Relaxed crystal structures

SrOs2Ga2B (P4/mmm), relaxed in r2SCAN:
{"group": "P4/mmm", "cell": {"a": 4.206, "c": 5.68}, "sites": [["Sr", "1a", 0, 0, 0], ["Os", "2e", 0, 0.5, 0.5], ["Ga", "2h", 0.5, 0.5, 0.2348], ["B", "1b", 0, 0, 0.5]]}

Nb2OsB2 (P4/mnc), relaxed in r2SCAN:
{"group": "P4/mnc", "cell": {"a": 5.899, "c": 6.864}, "sites": [["Nb", "8h", 0.1863, 0.6644, 0], ["Os", "4e", 0, 0, 0.2201], ["B", "8g", 0.386, 0.886, 0.25]]}

Ta2OsB2 (P4/mnc), relaxed in r2SCAN:
{"group": "P4/mnc", "cell": {"a": 5.878, "c": 6.865}, "sites": [["Ta", "8h", 0.1859, 0.6642, 0], ["Os", "4e", 0, 0, 0.2216], ["B", "8g", 0.3855, 0.8855, 0.25]]}

Nb2OsSb7 (I4/mmm), relaxed in r2SCAN:
{"group": "I4/mmm", "cell": {"a": 9.568, "c": 9.999}, "sites": [["Os", "4e", 0, 0, 0.3447], ["Nb", "8i", 0.3487, 0, 0], ["Sb", "4d", 0, 0.5, 0.25], ["Sb", "8j", 0.2622, 0.5, 0], ["Sb", "16m", 0.1634, 0.1634, 0.166]]}

La6OsGa2 (Immm), relaxed in r2SCAN:
{"group": "Immm", "cell": {"a": 9.659, "b": 10.109, "c": 11.21}, "sites": [["La", "8n", 0.3013, 0.1776, 0], ["La", "8m", 0.305, 0, 0.3128], ["La", "8l", 0, 0.1952, 0.2319], ["Os", "4j", 0.5, 0, 0.1343], ["Ga", "4g", 0, 0.353, 0], ["Ga", "2c", 0.5, 0.5, 0], ["Ga", "2a", 0, 0, 0]]}

Ca6OsGa2 (Immm), relaxed in r2SCAN:
{"group": "Immm", "cell": {"a": 10.134, "b": 9.994, "c": 10.254}, "sites": [["Ca", "8n", 0.2813, 0.1738, 0], ["Ca", "8m", 0.2892, 0, 0.3244], ["Ca", "8l", 0, 0.2014, 0.2509], ["Os", "4j", 0.5, 0, 0.1138], ["Ga", "4g", 0, 0.3648, 0], ["Ga", "2c", 0.5, 0.5, 0], ["Ga", "2a", 0, 0, 0]]}

La6OsCd2 (Immm), relaxed in r2SCAN:
{"group": "Immm", "cell": {"a": 9.944, "b": 9.969, "c": 11.629}, "sites": [["La", "8n", 0.3076, 0.1792, 0], ["La", "8m", 0.306, 0, 0.2988], ["La", "8l", 0, 0.1938, 0.2436], ["Os", "4j", 0.5, 0, 0.1328], ["Cd", "4g", 0, 0.3481, 0], ["Cd", "2c", 0.5, 0.5, 0], ["Cd", "2a", 0, 0, 0]]}

Y6OsCd2 (Immm), relaxed in r2SCAN:
{"group": "Immm", "cell": {"a": 9.7, "b": 9.742, "c": 10.669}, "sites": [["Y", "8n", 0.2925, 0.1826, 0], ["Y", "8m", 0.3026, 0, 0.3046], ["Y", "8l", 0, 0.1995, 0.2494], ["Os", "4j", 0.5, 0, 0.1179], ["Cd", "4g", 0, 0.3466, 0], ["Cd", "2c", 0.5, 0.5, 0], ["Cd", "2a", 0, 0, 0]]}

La4Y2OsCd2 (Immm), relaxed in r2SCAN:
{"group": "Immm", "cell": {"a": 10.003, "b": 9.742, "c": 11.395}, "sites": [["La", "8n", 0.307, 0.178, 0], ["Y", "8m", 0.3116, 0, 0.3097], ["La", "8l", 0, 0.1958, 0.2453], ["Os", "4j", 0.5, 0, 0.1342], ["Cd", "4g", 0, 0.347, 0], ["Cd", "2c", 0.5, 0.5, 0], ["Cd", "2a", 0, 0, 0]]}

Y6OsCdZn (Immm), relaxed in r2SCAN:
{"group": "Immm", "cell": {"a": 9.619, "b": 9.748, "c": 10.365}, "sites": [["Y", "8n", 0.2897, 0.1839, 0], ["Y", "8m", 0.2999, 0, 0.3133], ["Y", "8l", 0, 0.2048, 0.2407], ["Os", "4j", 0.5, 0, 0.1199], ["Zn", "4g", 0, 0.3577, 0], ["Cd", "2c", 0.5, 0.5, 0], ["Cd", "2a", 0, 0, 0]]}

La4Y2OsCd2 (Immm), relaxed in r2SCAN:
{"group": "Immm", "cell": {"a": 9.501, "b": 10.206, "c": 11.385}, "sites": [["Y", "8n", 0.3037, 0.1685, 0], ["La", "8m", 0.3034, 0, 0.3036], ["La", "8l", 0, 0.1939, 0.2505], ["Os", "4j", 0.5, 0, 0.1289], ["Cd", "4g", 0, 0.3335, 0], ["Cd", "2c", 0.5, 0.5, 0], ["Cd", "2a", 0, 0, 0]]}

La6OsInGe (Immm), relaxed in r2SCAN:
{"group": "Immm", "cell": {"a": 9.843, "b": 10.332, "c": 11.192}, "sites": [["La", "8n", 0.2995, 0.1736, 0], ["La", "8m", 0.3163, 0, 0.3201], ["La", "8l", 0, 0.1969, 0.2439], ["Os", "4j", 0.5, 0, 0.1355], ["Ge", "4g", 0, 0.3272, 0], ["In", "2c", 0.5, 0.5, 0], ["In", "2a", 0, 0, 0]]}

Y6OsInSn (Immm), relaxed in r2SCAN:
{"group": "Immm", "cell": {"a": 9.725, "b": 9.71, "c": 10.845}, "sites": [["Y", "8n", 0.2902, 0.1827, 0], ["Y", "8m", 0.3111, 0, 0.3025], ["Y", "8l", 0, 0.1994, 0.2534], ["Os", "4j", 0.5, 0, 0.1137], ["Sn", "4g", 0, 0.3391, 0], ["In", "2c", 0.5, 0.5, 0], ["In", "2a", 0, 0, 0]]}

La4Y2OsPb2 (Immm), relaxed in r2SCAN:
{"group": "Immm", "cell": {"a": 9.707, "b": 10.198, "c": 11.475}, "sites": [["Y", "8n", 0.2966, 0.1742, 0], ["La", "8m", 0.3058, 0, 0.3004], ["La", "8l", 0, 0.1993, 0.2565], ["Os", "4j", 0.5, 0, 0.1151], ["Pb", "4g", 0, 0.3365, 0], ["Pb", "2c", 0.5, 0.5, 0], ["Pb", "2a", 0, 0, 0]]}

La6OsInPb (Immm), relaxed in r2SCAN:
{"group": "Immm", "cell": {"a": 9.993, "b": 10.279, "c": 11.587}, "sites": [["La", "8n", 0.3048, 0.1754, 0], ["La", "8m", 0.3109, 0, 0.3017], ["La", "8l", 0, 0.1922, 0.2509], ["Os", "4j", 0.5, 0, 0.1333], ["Pb", "4g", 0, 0.3356, 0], ["In", "2c", 0.5, 0.5, 0], ["In", "2a", 0, 0, 0]]}
